Relaxed crystal structures

GaRe2O6 (P42/mnm), relaxed in PBEsol:
{"group": "P4_2/mnm", "cell": {"a": 4.725, "c": 8.337}, "sites": [["Ga", "2a", 0, 0, 0], ["Re", "4e", 0, 0, 0.3508], ["O", "4f", 0.2767, 0.2767, 0], ["O", "8j", 0.2962, 0.2962, 0.3277]]}

RuReO4 (P2/c), relaxed in PBEsol:
{"group": "P2/c", "cell": {"a": 4.715, "b": 5.57, "c": 4.657, "beta": 89.07}, "sites": [["Re", "2e", 0, 0.1159, 0.25], ["Ru", "2f", 0.5, 0.6151, 0.25], ["O", "4g", 0.2434, 0.3603, 0.0879], ["O", "4g", 0.2537, 0.1353, 0.5899]]}

OsReO4 (C2/m), relaxed in r2SCAN:
{"group": "C2/m", "cell": {"a": 9.57, "b": 5.562, "c": 4.824, "beta": 90.23}, "sites": [["Re", "4g", 0, 0.2231, 0], ["Os", "4i", 0.2591, 0, 0.4943], ["O", "8j", 0.1392, 0.2421, 0.2906], ["O", "4i", 0.1182, 0, 0.7867], ["O", "4i", 0.4047, 0, 0.1886]]}

ReO3 (Pmmm), relaxed in PBEsol:
{"group": "Pmmm", "cell": {"a": 7.355, "b": 10.001, "c": 3.746}, "sites": [["Re", "1e", 0, 0.5, 0], ["Re", "4y", 0.2504, 0.1839, 0], ["O", "2m", 0, 0.148, 0], ["O", "2o", 0.5, 0.2198, 0], ["O", "4y", 0.1796, 0.3673, 0], ["O", "2i", 0.2954, 0, 0], ["O", "1g", 0, 0.5, 0.5], ["O", "4z", 0.2516, 0.1849, 0.5]]}
